Relaxed structures from a DFT study of the etch step (*N)3Si(NH2) + HF(g) → (*N)3SiF + NH3(g) (HF replacing NH2, with a neighbouring group of the surface as the proton's relay) on β-Si3N4(10-10) with 4.5 NH2 and 4.5 NH per nm²

They can include metastable forms, forms that only their symmetry keeps from distorting, and reference structures, such as a clean host or a free molecule. Many lattices were held, and may come from another functional. Learned potentials proposed many of the starting structures, and made any amorphous part.

A slab (1 F, 31 H, 54 N and 36 Si atoms), relaxed in r2SCAN+rVV10 with the first 48 atoms held:
122
Lattice="11.5584 0 0 -1.5723 11.451 0 0 0 25" pbc="T T F"
H 10.957 0.417 6
H 8.768 2.325 6
H 6.58 4.234 6
H 4.391 6.142 6
H 2.203 8.051 6
H 0.014 9.96 6
H 4.838 0.961 7.159
H 2.649 2.869 7.159
H 0.461 4.778 7.159
H 9.831 6.686 7.159
H 7.642 8.595 7.159
H 5.454 10.504 7.159
Si 10.872 0.317 7.477
Si 8.683 2.225 7.477
Si 6.495 4.134 7.477
Si 4.306 6.042 7.477
Si 2.118 7.951 7.477
Si -0.071 9.859 7.477
N 5.232 0.477 7.955
N 9.247 0.663 7.975
N 3.044 2.386 7.955
N 7.058 2.571 7.975
N 0.855 4.294 7.955
N 4.87 4.48 7.975
N 10.225 6.203 7.955
N 2.681 6.388 7.975
N 8.037 8.111 7.955
N 0.493 8.297 7.975
N 5.848 10.02 7.955
N 9.863 10.205 7.975
N 0.355 1.511 8.179
N 9.725 3.42 8.179
N 7.536 5.328 8.179
N 5.348 7.237 8.179
N 3.159 9.145 8.179
N 0.971 11.054 8.179
Si 1.998 1.187 8.629
Si -0.191 3.095 8.629
Si 9.18 5.003 8.629
Si 6.991 6.912 8.629
Si 4.803 8.82 8.629
Si 2.614 10.729 8.629
Si 6.138 1.516 8.997
Si 3.95 3.425 8.997
Si 1.761 5.333 8.997
Si -0.427 7.242 8.997
Si 8.943 9.15 8.997
Si 6.754 11.059 8.997
N 7.253 0.599 9.948
N 5.062 2.498 9.947
N 2.87 4.409 9.947
N 0.69 6.328 9.948
N 10.062 8.24 9.952
N 7.873 10.146 9.952
N 2.106 1.271 10.346
N -0.071 3.194 10.35
N 9.297 5.097 10.358
N 7.11 7.001 10.358
N 4.925 8.908 10.357
N 2.741 10.827 10.351
Si 3.242 0.364 11.294
Si 1.047 2.269 11.292
Si 10.417 4.176 11.302
Si 8.224 6.083 11.311
Si 6.041 7.99 11.312
Si 3.858 9.905 11.305
Si 7.374 0.732 11.675
Si 5.181 2.618 11.675
Si 2.986 4.519 11.674
Si 0.813 6.445 11.676
Si 10.183 8.356 11.683
Si 7.986 10.268 11.683
N 6.824 2.312 12.149
N 4.622 4.191 12.142
N 9.006 0.396 12.156
N 2.449 6.1 12.155
N 0.265 8.017 12.165
N 9.626 9.931 12.181
N 0.13 1.23 12.326
N 4.133 1.424 12.287
N 1.933 3.327 12.307
N -0.24 5.243 12.309
N 9.141 7.143 12.31
N 6.96 9.046 12.302
N 0.755 10.768 12.325
N 4.773 10.966 12.277
N 9.515 3.14 12.355
N 7.315 5.053 12.375
N 5.139 6.95 12.379
N 2.953 8.867 12.363
Si 10.074 1.571 12.828
Si 7.891 3.479 12.845
Si 5.675 5.366 12.828
Si 3.495 7.297 12.833
Si 1.315 9.219 12.833
Si -0.859 11.135 12.797
H 0.137 4.776 13.126
H 9.514 6.682 13.131
H 2.136 2.938 13.227
H 7.28 8.627 13.165
H 3.879 1.429 13.271
H 4.839 10.741 13.259
N 10.054 1.358 14.549
N 5.501 5.068 14.52
N 3.247 7.2 14.548
N 7.871 3.257 14.562
N 1.126 9.182 14.556
N -0.799 11.197 14.556
H 1.661 0.777 14.758
F 2.371 1.6 14.794
H 4.722 4.515 14.847
H 9.131 1.551 14.932
H 3.391 6.281 14.942
H 1.478 8.306 14.936
H -0.425 10.327 14.942
H 9.844 11.435 14.944
H 10.713 1.965 15.029
H 6.989 3.562 14.963
H 8.615 3.759 15.037
H 1.64 9.933 15.012
H 3.783 7.862 15.099
H 5.844 5.699 15.228

A slab (1 F, 31 H, 54 N and 36 Si atoms), relaxed in r2SCAN+rVV10 with the first 48 atoms held:
122
Lattice="11.5584 0 0 -1.5723 11.451 0 0 0 25" pbc="T T F"
H 10.957 0.417 6
H 8.768 2.325 6
H 6.58 4.234 6
H 4.391 6.142 6
H 2.203 8.051 6
H 0.014 9.96 6
H 4.838 0.961 7.159
H 2.649 2.869 7.159
H 0.461 4.778 7.159
H 9.831 6.686 7.159
H 7.642 8.595 7.159
H 5.454 10.504 7.159
Si 10.872 0.317 7.477
Si 8.683 2.225 7.477
Si 6.495 4.134 7.477
Si 4.306 6.042 7.477
Si 2.118 7.951 7.477
Si -0.071 9.859 7.477
N 5.232 0.477 7.955
N 9.247 0.663 7.975
N 3.044 2.386 7.955
N 7.058 2.571 7.975
N 0.855 4.294 7.955
N 4.87 4.48 7.975
N 10.225 6.203 7.955
N 2.681 6.388 7.975
N 8.037 8.111 7.955
N 0.493 8.297 7.975
N 5.848 10.02 7.955
N 9.863 10.205 7.975
N 0.355 1.511 8.179
N 9.725 3.42 8.179
N 7.536 5.328 8.179
N 5.348 7.237 8.179
N 3.159 9.145 8.179
N 0.971 11.054 8.179
Si 1.998 1.187 8.629
Si -0.191 3.095 8.629
Si 9.18 5.003 8.629
Si 6.991 6.912 8.629
Si 4.803 8.82 8.629
Si 2.614 10.729 8.629
Si 6.138 1.516 8.997
Si 3.95 3.425 8.997
Si 1.761 5.333 8.997
Si -0.427 7.242 8.997
Si 8.943 9.15 8.997
Si 6.754 11.059 8.997
N 2.874 4.416 9.944
N 0.683 6.327 9.945
N 7.255 0.591 9.956
N 5.059 2.504 9.956
N 10.06 8.236 9.954
N 7.878 10.138 9.953
N 2.122 1.29 10.346
N 4.917 8.912 10.349
N 2.734 10.818 10.34
N -0.069 3.199 10.354
N 9.294 5.09 10.358
N 7.109 7.008 10.36
Si 3.261 0.373 11.281
Si 1.058 2.286 11.283
Si 10.405 4.169 11.309
Si 8.214 6.068 11.311
Si 6.023 7.981 11.308
Si 3.852 9.898 11.302
Si 7.333 0.694 11.699
Si 5.163 2.608 11.699
Si 2.994 4.53 11.67
Si 0.791 6.432 11.672
Si 10.174 8.332 11.682
Si 7.96 10.247 11.683
N 2.418 6.089 12.144
N 8.988 0.368 12.167
N 6.801 2.28 12.168
N 4.619 4.202 12.163
N 0.246 8.001 12.182
N 9.609 9.912 12.184
N 0.13 1.226 12.305
N 4.107 1.419 12.324
N 1.949 3.321 12.332
N -0.228 5.209 12.32
N 9.148 7.119 12.285
N 2.925 8.831 12.308
N 6.937 9.036 12.295
N 0.741 10.743 12.254
N 4.731 10.942 12.321
N 9.507 3.116 12.357
N 7.32 5.026 12.365
N 5.109 6.945 12.356
Si -0.858 11.122 12.666
Si 10.06 1.544 12.812
Si 7.874 3.447 12.845
Si 3.475 7.278 12.805
Si 1.32 9.209 12.805
Si 5.692 5.377 12.854
H 2.473 2.759 13.001
H 0.246 4.679 13.045
H 4.311 0.956 13.244
H 9.32 6.807 13.23
H 6.568 9.191 13.223
H 4.269 11.079 13.24
F 2.939 11.27 14.425
N 10.09 1.281 14.538
N 3.321 7.038 14.513
N 1.15 9.285 14.536
N -0.776 11.1 14.505
N 7.848 3.182 14.551
N 5.673 5.179 14.569
H 1.398 0.42 14.801
H 2.495 6.567 14.85
H 1.885 9.982 14.815
H -0.22 10.218 14.774
H 9.149 1.388 14.915
H 9.848 11.265 14.904
H 10.656 1.979 15.017
H 6.924 3.307 14.954
H 4.82 5.552 14.978
H 6.461 5.62 15.032
H 1.285 8.412 15.025
H 8.503 3.745 15.084
H 3.609 7.771 15.149

A slab (1 F, 31 H, 54 N and 36 Si atoms), relaxed in r2SCAN+rVV10 with the first 48 atoms held:
122
Lattice="11.5584 0 0 -1.5723 11.451 0 0 0 25" pbc="T T F"
H 10.957 0.417 6
H 8.768 2.325 6
H 6.58 4.234 6
H 4.391 6.142 6
H 2.203 8.051 6
H 0.014 9.96 6
H 4.838 0.961 7.159
H 2.649 2.869 7.159
H 0.461 4.778 7.159
H 9.831 6.686 7.159
H 7.642 8.595 7.159
H 5.454 10.504 7.159
Si 10.872 0.317 7.477
Si 8.683 2.225 7.477
Si 6.495 4.134 7.477
Si 4.306 6.042 7.477
Si 2.118 7.951 7.477
Si -0.071 9.859 7.477
N 5.232 0.477 7.955
N 9.247 0.663 7.975
N 3.044 2.386 7.955
N 7.058 2.571 7.975
N 0.855 4.294 7.955
N 4.87 4.48 7.975
N 10.225 6.203 7.955
N 2.681 6.388 7.975
N 8.037 8.111 7.955
N 0.493 8.297 7.975
N 5.848 10.02 7.955
N 9.863 10.205 7.975
N 0.355 1.511 8.179
N 9.725 3.42 8.179
N 7.536 5.328 8.179
N 5.348 7.237 8.179
N 3.159 9.145 8.179
N 0.971 11.054 8.179
Si 1.998 1.187 8.629
Si -0.191 3.095 8.629
Si 9.18 5.003 8.629
Si 6.991 6.912 8.629
Si 4.803 8.82 8.629
Si 2.614 10.729 8.629
Si 6.138 1.516 8.997
Si 3.95 3.425 8.997
Si 1.761 5.333 8.997
Si -0.427 7.242 8.997
Si 8.943 9.15 8.997
Si 6.754 11.059 8.997
N 7.252 0.597 9.949
N 2.873 4.412 9.945
N 0.686 6.324 9.94
N 10.055 8.237 9.946
N 5.059 2.502 9.952
N 7.867 10.144 9.95
N 2.737 10.806 10.348
N 2.124 1.278 10.352
N -0.061 3.196 10.356
N 9.305 5.09 10.359
N 7.11 6.99 10.359
N 4.923 8.899 10.356
Si 3.234 0.329 11.292
Si 1.057 2.273 11.285
Si 10.426 4.182 11.309
Si 8.228 6.074 11.309
Si 6.021 7.962 11.309
Si 3.827 9.856 11.312
Si 7.346 0.701 11.677
Si 5.167 2.607 11.684
Si 2.984 4.528 11.673
Si 0.806 6.494 11.669
Si 10.22 8.336 11.678
Si 7.949 10.231 11.679
N 0.29 8.059 12.143
N 8.983 0.364 12.166
N 6.802 2.278 12.164
N 4.612 4.182 12.162
N 2.422 6.082 12.155
N 9.581 9.897 12.182
N 0.126 1.213 12.307
N 4.11 1.402 12.316
N 1.943 3.312 12.332
N -0.223 5.241 12.322
N 9.154 7.126 12.316
N 2.937 8.798 12.339
N 6.937 9.013 12.314
N 0.708 10.727 12.269
N 4.734 10.945 12.278
N 9.519 3.118 12.352
N 7.327 5.018 12.356
N 5.124 6.913 12.355
Si -0.876 11.097 12.647
Si 10.06 1.543 12.799
Si 7.885 3.447 12.833
Si 5.696 5.35 12.842
Si 3.491 7.258 12.815
H 2.453 2.762 13.019
H 0.286 4.701 13.017
H 9.615 6.59 13.046
H 7.339 8.537 13.113
Si 1.413 9.307 13.08
H 4.423 0.937 13.162
H 4.781 10.714 13.262
F 2.269 10.394 14.162
N 10.094 1.301 14.537
N 7.857 3.187 14.547
N 3.401 7.023 14.539
H 0.218 7.792 14.537
N -0.868 11.041 14.503
N 5.668 5.131 14.56
N 0.667 8.696 14.572
H 1.445 0.2 14.849
H -0.589 10.073 14.782
H 9.77 11.395 14.84
H 9.152 1.404 14.914
H 6.942 3.404 14.936
H 4.784 5.466 14.944
H 2.455 6.923 14.883
H 10.645 2.028 14.991
H 6.414 5.635 15.029
H 8.541 3.74 15.053
H 3.856 7.745 15.087
H 1.178 8.85 15.432

A slab (1 F, 31 H, 54 N and 36 Si atoms), relaxed in r2SCAN+rVV10 with the first 48 atoms held:
122
Lattice="11.5584 0 0 -1.5723 11.451 0 0 0 25" pbc="T T F"
H 10.957 0.417 6
H 8.768 2.325 6
H 6.58 4.234 6
H 4.391 6.142 6
H 2.203 8.051 6
H 0.014 9.96 6
H 4.838 0.961 7.159
H 2.649 2.869 7.159
H 0.461 4.778 7.159
H 9.831 6.686 7.159
H 7.642 8.595 7.159
H 5.454 10.504 7.159
Si 10.872 0.317 7.477
Si 8.683 2.225 7.477
Si 6.495 4.134 7.477
Si 4.306 6.042 7.477
Si 2.118 7.951 7.477
Si -0.071 9.859 7.477
N 5.232 0.477 7.955
N 9.247 0.663 7.975
N 3.044 2.386 7.955
N 7.058 2.571 7.975
N 0.855 4.294 7.955
N 4.87 4.48 7.975
N 10.225 6.203 7.955
N 2.681 6.388 7.975
N 8.037 8.111 7.955
N 0.493 8.297 7.975
N 5.848 10.02 7.955
N 9.863 10.205 7.975
N 0.355 1.511 8.179
N 9.725 3.42 8.179
N 7.536 5.328 8.179
N 5.348 7.237 8.179
N 3.159 9.145 8.179
N 0.971 11.054 8.179
Si 1.998 1.187 8.629
Si -0.191 3.095 8.629
Si 9.18 5.003 8.629
Si 6.991 6.912 8.629
Si 4.803 8.82 8.629
Si 2.614 10.729 8.629
Si 6.138 1.516 8.997
Si 3.95 3.425 8.997
Si 1.761 5.333 8.997
Si -0.427 7.242 8.997
Si 8.943 9.15 8.997
Si 6.754 11.059 8.997
N 7.252 0.596 9.949
N 2.873 4.412 9.945
N 0.686 6.324 9.94
N 10.055 8.238 9.946
N 5.059 2.502 9.952
N 7.867 10.144 9.951
N 2.738 10.806 10.348
N 2.125 1.28 10.352
N -0.061 3.197 10.356
N 9.305 5.091 10.359
N 7.11 6.99 10.359
N 4.923 8.899 10.356
Si 3.233 0.33 11.29
Si 1.057 2.275 11.285
Si 10.426 4.183 11.309
Si 8.228 6.075 11.309
Si 6.02 7.962 11.309
Si 3.827 9.857 11.313
Si 7.346 0.702 11.677
Si 5.166 2.607 11.684
Si 2.985 4.528 11.672
Si 0.806 6.493 11.669
Si 10.221 8.336 11.679
Si 7.949 10.232 11.679
N 0.29 8.058 12.145
N 8.983 0.365 12.167
N 6.801 2.278 12.165
N 4.612 4.182 12.163
N 2.422 6.082 12.152
N 9.581 9.897 12.183
N 0.126 1.214 12.306
N 4.108 1.402 12.316
N 1.943 3.313 12.333
N -0.223 5.241 12.322
N 9.155 7.126 12.315
N 2.939 8.799 12.34
N 6.936 9.013 12.313
N 0.708 10.726 12.266
N 4.734 10.946 12.278
N 9.518 3.119 12.351
N 7.327 5.019 12.357
N 5.123 6.914 12.356
Si -0.876 11.097 12.647
Si 10.06 1.544 12.798
Si 7.884 3.448 12.832
Si 5.696 5.351 12.843
Si 3.49 7.257 12.815
H 2.452 2.763 13.02
H 0.286 4.699 13.016
H 9.607 6.596 13.053
H 7.332 8.542 13.118
Si 1.415 9.309 13.08
H 4.421 0.935 13.161
H 4.778 10.72 13.263
F 2.274 10.402 14.157
N 10.098 1.309 14.537
N 7.855 3.187 14.547
N 3.387 7.013 14.536
H 0.22 7.801 14.539
N -0.861 11.048 14.502
N 5.669 5.135 14.561
N 0.671 8.704 14.573
H 1.451 0.212 14.841
H -0.576 10.082 14.782
H 9.778 11.399 14.846
H 9.159 1.423 14.918
H 6.937 3.399 14.933
H 4.789 5.48 14.946
H 2.442 6.868 14.865
H 10.656 2.036 14.983
H 6.421 5.631 15.028
H 8.533 3.748 15.053
H 3.806 7.746 15.1
H 1.187 8.854 15.43

A slab (1 F, 31 H, 54 N and 36 Si atoms), relaxed in r2SCAN+rVV10 with the first 48 atoms held:
122
Lattice="11.5584 0 0 -1.5723 11.451 0 0 0 25" pbc="T T F"
H 10.957 0.417 6
H 8.768 2.325 6
H 6.58 4.234 6
H 4.391 6.142 6
H 2.203 8.051 6
H 0.014 9.96 6
H 4.838 0.961 7.159
H 2.649 2.869 7.159
H 0.461 4.778 7.159
H 9.831 6.686 7.159
H 7.642 8.595 7.159
H 5.454 10.504 7.159
Si 10.872 0.317 7.477
Si 8.683 2.225 7.477
Si 6.495 4.134 7.477
Si 4.306 6.042 7.477
Si 2.118 7.951 7.477
Si -0.071 9.859 7.477
N 5.232 0.477 7.955
N 9.247 0.663 7.975
N 3.044 2.386 7.955
N 7.058 2.571 7.975
N 0.855 4.294 7.955
N 4.87 4.48 7.975
N 10.225 6.203 7.955
N 2.681 6.388 7.975
N 8.037 8.111 7.955
N 0.493 8.297 7.975
N 5.848 10.02 7.955
N 9.863 10.205 7.975
N 0.355 1.511 8.179
N 9.725 3.42 8.179
N 7.536 5.328 8.179
N 5.348 7.237 8.179
N 3.159 9.145 8.179
N 0.971 11.054 8.179
Si 1.998 1.187 8.629
Si -0.191 3.095 8.629
Si 9.18 5.003 8.629
Si 6.991 6.912 8.629
Si 4.803 8.82 8.629
Si 2.614 10.729 8.629
Si 6.138 1.516 8.997
Si 3.95 3.425 8.997
Si 1.761 5.333 8.997
Si -0.427 7.242 8.997
Si 8.943 9.15 8.997
Si 6.754 11.059 8.997
N 7.249 0.598 9.948
N 5.059 2.5 9.947
N 2.872 4.413 9.943
N 0.692 6.329 9.947
N 10.059 8.238 9.947
N 7.864 10.141 9.949
N 2.734 10.812 10.349
N 2.118 1.276 10.352
N -0.066 3.189 10.358
N 9.301 5.088 10.361
N 7.113 6.993 10.358
N 4.93 8.901 10.353
Si 3.211 0.321 11.297
Si 1.033 2.244 11.297
Si 10.417 4.17 11.311
Si 8.226 6.075 11.309
Si 6.029 7.969 11.306
Si 3.837 9.87 11.296
Si 7.353 0.705 11.677
Si 5.163 2.587 11.675
Si 2.97 4.507 11.667
Si 0.805 6.477 11.679
Si 10.21 8.353 11.679
Si 7.96 10.24 11.681
N 4.599 4.156 12.145
N 8.98 0.368 12.159
N 6.797 2.28 12.17
N 2.428 6.064 12.18
N 0.287 8.052 12.163
N 9.582 9.902 12.179
N 0.119 1.198 12.329
N 4.107 1.388 12.319
N 9.507 3.112 12.347
N 1.932 3.297 12.329
N -0.226 5.231 12.326
N 5.122 6.907 12.342
N 9.158 7.125 12.311
N 2.934 8.792 12.292
N 6.933 9.019 12.319
N 0.694 10.722 12.281
N 4.735 10.947 12.283
N 7.307 5.027 12.356
Si 10.06 1.537 12.823
Si 7.882 3.455 12.837
Si 5.664 5.338 12.802
Si 3.487 7.27 12.804
Si -0.888 11.083 12.791
H 2.431 2.746 13.024
H 0.286 4.682 13.013
Si 1.416 9.3 13.006
H 4.467 0.897 13.132
H 9.6 6.598 13.059
H 7.367 8.529 13.094
H 4.91 10.626 13.226
F 2.243 10.277 14.182
N 10.044 1.296 14.542
N 5.497 5.064 14.506
N 3.263 7.303 14.531
H 0.275 7.665 14.497
N -0.846 10.889 14.534
N 7.872 3.251 14.559
N 0.671 8.588 14.63
H 4.679 4.568 14.826
H -0.077 9.298 14.849
H 9.128 1.501 14.936
H 9.821 11.162 14.946
H 1.455 0.012 14.953
H 10.721 1.874 15.03
H 7.004 3.598 14.958
H 8.639 3.737 15.013
H 3.457 6.438 15.017
H 3.779 8.05 14.987
H 5.809 5.748 15.182
H 1.382 8.565 15.353

A slab (1 F, 31 H, 54 N and 36 Si atoms), relaxed in r2SCAN+rVV10 with the first 48 atoms held:
122
Lattice="11.5584 0 0 -1.5723 11.451 0 0 0 25" pbc="T T F"
H 10.957 0.417 6
H 8.768 2.325 6
H 6.58 4.234 6
H 4.391 6.142 6
H 2.203 8.051 6
H 0.014 9.96 6
H 4.838 0.961 7.159
H 2.649 2.869 7.159
H 0.461 4.778 7.159
H 9.831 6.686 7.159
H 7.642 8.595 7.159
H 5.454 10.504 7.159
Si 10.872 0.317 7.477
Si 8.683 2.225 7.477
Si 6.495 4.134 7.477
Si 4.306 6.042 7.477
Si 2.118 7.951 7.477
Si -0.071 9.859 7.477
N 5.232 0.477 7.955
N 9.247 0.663 7.975
N 3.044 2.386 7.955
N 7.058 2.571 7.975
N 0.855 4.294 7.955
N 4.87 4.48 7.975
N 10.225 6.203 7.955
N 2.681 6.388 7.975
N 8.037 8.111 7.955
N 0.493 8.297 7.975
N 5.848 10.02 7.955
N 9.863 10.205 7.975
N 0.355 1.511 8.179
N 9.725 3.42 8.179
N 7.536 5.328 8.179
N 5.348 7.237 8.179
N 3.159 9.145 8.179
N 0.971 11.054 8.179
Si 1.998 1.187 8.629
Si -0.191 3.095 8.629
Si 9.18 5.003 8.629
Si 6.991 6.912 8.629
Si 4.803 8.82 8.629
Si 2.614 10.729 8.629
Si 6.138 1.516 8.997
Si 3.95 3.425 8.997
Si 1.761 5.333 8.997
Si -0.427 7.242 8.997
Si 8.943 9.15 8.997
Si 6.754 11.059 8.997
N 7.249 0.598 9.945
N 5.062 2.508 9.946
N 2.872 4.411 9.941
N 0.686 6.329 9.94
N 7.87 10.141 9.948
N 10.059 8.236 9.95
N 2.125 1.273 10.354
N -0.067 3.179 10.359
N 9.302 5.087 10.361
N 7.107 6.988 10.36
N 4.932 8.903 10.354
N 2.744 10.816 10.354
Si 3.247 0.357 11.301
Si 1.047 2.248 11.307
Si 10.413 4.16 11.312
Si 8.225 6.069 11.312
Si 6.039 7.979 11.315
Si 3.867 9.896 11.3
Si 7.372 0.728 11.671
Si 5.186 2.639 11.673
Si 2.999 4.533 11.665
Si 0.802 6.433 11.663
Si 10.173 8.365 11.678
Si 7.995 10.269 11.678
N 9.002 0.391 12.144
N 6.817 2.304 12.144
N 4.631 4.215 12.148
N 2.436 6.104 12.118
N 0.254 8.009 12.161
N 9.631 9.938 12.168
N 4.135 1.432 12.299
N 1.946 3.329 12.308
N -0.219 5.212 12.327
N 9.149 7.136 12.293
N 2.962 8.844 12.345
N 6.95 9.054 12.297
N 0.773 10.753 12.341
N 4.754 10.969 12.3
N 0.149 1.208 12.355
N 9.52 3.117 12.367
N 7.335 5.037 12.383
N 5.134 6.953 12.386
Si 10.085 1.543 12.845
Si 3.491 7.263 12.843
Si 1.34 9.198 12.754
Si 7.896 3.457 12.853
H 0.34 4.627 12.949
Si 5.703 5.376 12.863
Si -0.843 11.112 12.88
H 2.304 2.88 13.143
H 4.423 1.034 13.184
H 9.411 6.755 13.193
H 7.227 8.67 13.191
H 5.062 10.563 13.174
F 1.275 9.101 14.369
N 10.064 1.265 14.544
H -0.22 6.042 14.458
N 3.303 6.996 14.528
N 7.843 3.192 14.559
N 5.646 5.141 14.574
N -0.761 11.044 14.585
H 2.366 6.724 14.833
H 4.754 5.462 14.95
H 9.173 1.496 14.974
H 6.937 3.429 14.956
H -0.071 10.449 15.013
H 10.818 1.698 15.064
H 8.56 3.682 15.082
H 6.383 5.629 15.072
H 9.931 11.089 15.1
H 3.667 7.699 15.16
N 0.272 6.401 15.274
H 0.106 7.402 15.302
H -0.152 5.992 16.099

A slab (1 F, 31 H, 54 N and 36 Si atoms), relaxed in r2SCAN+rVV10 with the first 48 atoms held:
122
Lattice="11.5584 0 0 -1.5723 11.451 0 0 0 25" pbc="T T F"
H 10.957 0.417 6
H 8.768 2.325 6
H 6.58 4.234 6
H 4.391 6.142 6
H 2.203 8.051 6
H 0.014 9.96 6
H 4.838 0.961 7.159
H 2.649 2.869 7.159
H 0.461 4.778 7.159
H 9.831 6.686 7.159
H 7.642 8.595 7.159
H 5.454 10.504 7.159
Si 10.872 0.317 7.477
Si 8.683 2.225 7.477
Si 6.495 4.134 7.477
Si 4.306 6.042 7.477
Si 2.118 7.951 7.477
Si -0.071 9.859 7.477
N 5.232 0.477 7.955
N 9.247 0.663 7.975
N 3.044 2.386 7.955
N 7.058 2.571 7.975
N 0.855 4.294 7.955
N 4.87 4.48 7.975
N 10.225 6.203 7.955
N 2.681 6.388 7.975
N 8.037 8.111 7.955
N 0.493 8.297 7.975
N 5.848 10.02 7.955
N 9.863 10.205 7.975
N 0.355 1.511 8.179
N 9.725 3.42 8.179
N 7.536 5.328 8.179
N 5.348 7.237 8.179
N 3.159 9.145 8.179
N 0.971 11.054 8.179
Si 1.998 1.187 8.629
Si -0.191 3.095 8.629
Si 9.18 5.003 8.629
Si 6.991 6.912 8.629
Si 4.803 8.82 8.629
Si 2.614 10.729 8.629
Si 6.138 1.516 8.997
Si 3.95 3.425 8.997
Si 1.761 5.333 8.997
Si -0.427 7.242 8.997
Si 8.943 9.15 8.997
Si 6.754 11.059 8.997
N 7.251 0.595 9.945
N 0.687 6.326 9.941
N 10.058 8.24 9.947
N 5.061 2.502 9.95
N 2.873 4.413 9.953
N 7.873 10.146 9.952
N 2.11 1.263 10.348
N -0.066 3.19 10.351
N 9.306 5.095 10.356
N 7.113 6.997 10.358
N 4.926 8.905 10.357
N 2.743 10.822 10.354
Si 3.247 0.36 11.301
Si 1.054 2.265 11.295
Si 10.417 4.167 11.302
Si 8.227 6.074 11.308
Si 6.043 7.986 11.31
Si 3.86 9.9 11.308
Si 7.373 0.729 11.672
Si 5.178 2.631 11.682
Si 2.992 4.525 11.684
Si 0.801 6.436 11.663
Si 10.169 8.355 11.673
Si 7.988 10.269 11.683
N 6.821 2.305 12.137
N 0.246 8.008 12.14
N 9.005 0.393 12.156
N 4.627 4.209 12.167
N 2.431 6.108 12.154
N 9.628 9.93 12.181
N 0.14 1.219 12.325
N 4.131 1.431 12.288
N 1.933 3.332 12.309
N -0.243 5.235 12.32
N 9.141 7.136 12.312
N 6.967 9.041 12.3
N 0.772 10.751 12.342
N 4.774 10.961 12.28
N 9.522 3.126 12.354
N 7.335 5.033 12.364
N 5.143 6.948 12.373
N 2.956 8.858 12.371
Si 10.083 1.559 12.831
Si 7.895 3.457 12.838
Si 3.51 7.275 12.829
Si 1.314 9.183 12.808
Si -0.848 11.128 12.808
Si 5.71 5.371 12.854
H 0.211 4.714 13.064
H 9.572 6.632 13.08
H 2.138 2.95 13.232
H 7.295 8.613 13.156
H 3.905 1.428 13.278
H 4.879 10.716 13.255
N 10.077 1.332 14.547
N 7.853 3.189 14.546
N 3.445 6.995 14.537
N 1.087 8.999 14.521
N 5.695 5.127 14.565
N -0.762 11.185 14.56
H 1.667 0.866 14.763
F 2.301 1.703 14.81
H 0.706 8.119 14.835
H 9.162 1.542 14.94
H 6.941 3.415 14.937
H 2.531 6.885 14.948
H -0.294 10.356 14.929
H 10.761 1.911 15.027
H 4.799 5.374 14.975
H 9.887 11.352 14.987
H 8.553 3.709 15.064
H 6.425 5.627 15.061
H 4.009 7.596 15.126
H 1.813 9.315 15.149

A slab (1 F, 31 H, 54 N and 36 Si atoms), relaxed in r2SCAN+rVV10 with the first 48 atoms held:
122
Lattice="11.5584 0 0 -1.5723 11.451 0 0 0 25" pbc="T T F"
H 10.957 0.417 6
H 8.768 2.325 6
H 6.58 4.234 6
H 4.391 6.142 6
H 2.203 8.051 6
H 0.014 9.96 6
H 4.838 0.961 7.159
H 2.649 2.869 7.159
H 0.461 4.778 7.159
H 9.831 6.686 7.159
H 7.642 8.595 7.159
H 5.454 10.504 7.159
Si 10.872 0.317 7.477
Si 8.683 2.225 7.477
Si 6.495 4.134 7.477
Si 4.306 6.042 7.477
Si 2.118 7.951 7.477
Si -0.071 9.859 7.477
N 5.232 0.477 7.955
N 9.247 0.663 7.975
N 3.044 2.386 7.955
N 7.058 2.571 7.975
N 0.855 4.294 7.955
N 4.87 4.48 7.975
N 10.225 6.203 7.955
N 2.681 6.388 7.975
N 8.037 8.111 7.955
N 0.493 8.297 7.975
N 5.848 10.02 7.955
N 9.863 10.205 7.975
N 0.355 1.511 8.179
N 9.725 3.42 8.179
N 7.536 5.328 8.179
N 5.348 7.237 8.179
N 3.159 9.145 8.179
N 0.971 11.054 8.179
Si 1.998 1.187 8.629
Si -0.191 3.095 8.629
Si 9.18 5.003 8.629
Si 6.991 6.912 8.629
Si 4.803 8.82 8.629
Si 2.614 10.729 8.629
Si 6.138 1.516 8.997
Si 3.95 3.425 8.997
Si 1.761 5.333 8.997
Si -0.427 7.242 8.997
Si 8.943 9.15 8.997
Si 6.754 11.059 8.997
N 7.251 0.599 9.945
N 0.685 6.324 9.942
N 10.057 8.239 9.949
N 7.873 10.144 9.949
N 5.065 2.504 9.953
N 2.87 4.411 9.952
N 2.108 1.262 10.35
N -0.069 3.184 10.351
N 9.305 5.09 10.357
N 7.115 7.001 10.355
N 4.927 8.908 10.356
N 2.746 10.825 10.354
Si 3.249 0.362 11.302
Si 1.052 2.265 11.296
Si 10.415 4.16 11.305
Si 8.224 6.071 11.303
Si 6.04 7.984 11.308
Si 3.86 9.9 11.306
Si 7.367 0.735 11.671
Si 5.188 2.634 11.689
Si 2.988 4.521 11.684
Si 0.798 6.432 11.664
Si 10.169 8.351 11.676
Si 7.983 10.256 11.679
N 8.996 0.377 12.143
N 0.245 8.006 12.144
N 6.833 2.311 12.162
N 4.622 4.208 12.165
N 2.426 6.104 12.154
N 9.625 9.927 12.186
N 0.135 1.221 12.334
N 4.139 1.429 12.287
N 1.934 3.327 12.308
N 7.32 5.033 12.34
N -0.25 5.235 12.312
N 9.131 7.139 12.309
N 6.959 9.036 12.315
N 0.771 10.75 12.338
N 4.777 10.957 12.282
N 9.526 3.113 12.36
N 5.135 6.945 12.36
N 2.956 8.855 12.366
Si 10.068 1.541 12.807
Si 5.705 5.371 12.846
Si 3.507 7.271 12.824
Si 1.317 9.182 12.805
Si -0.848 11.127 12.811
Si 7.907 3.49 12.869
H 0.143 4.757 13.115
H 9.516 6.656 13.114
H 7.377 8.538 13.092
H 2.135 2.954 13.235
H 4.986 10.622 13.212
H 3.927 1.416 13.28
N 9.991 1.23 14.511
N 3.444 6.99 14.53
N 1.101 8.999 14.521
N 7.966 3.49 14.582
N 5.705 5.132 14.551
N -0.733 11.181 14.561
H 1.7 0.883 14.77
F 2.33 1.709 14.828
H 0.717 8.119 14.832
H 9.121 0.898 14.899
H 2.534 6.852 14.944
H -0.241 10.356 14.915
H 8.608 2.854 15.021
H 4.822 5.383 14.981
H 6.466 5.585 15.043
H 9.924 11.323 15.006
H 7.084 3.566 15.071
H 4.004 7.586 15.127
H 1.848 9.291 15.136
H 10.492 1.819 15.164
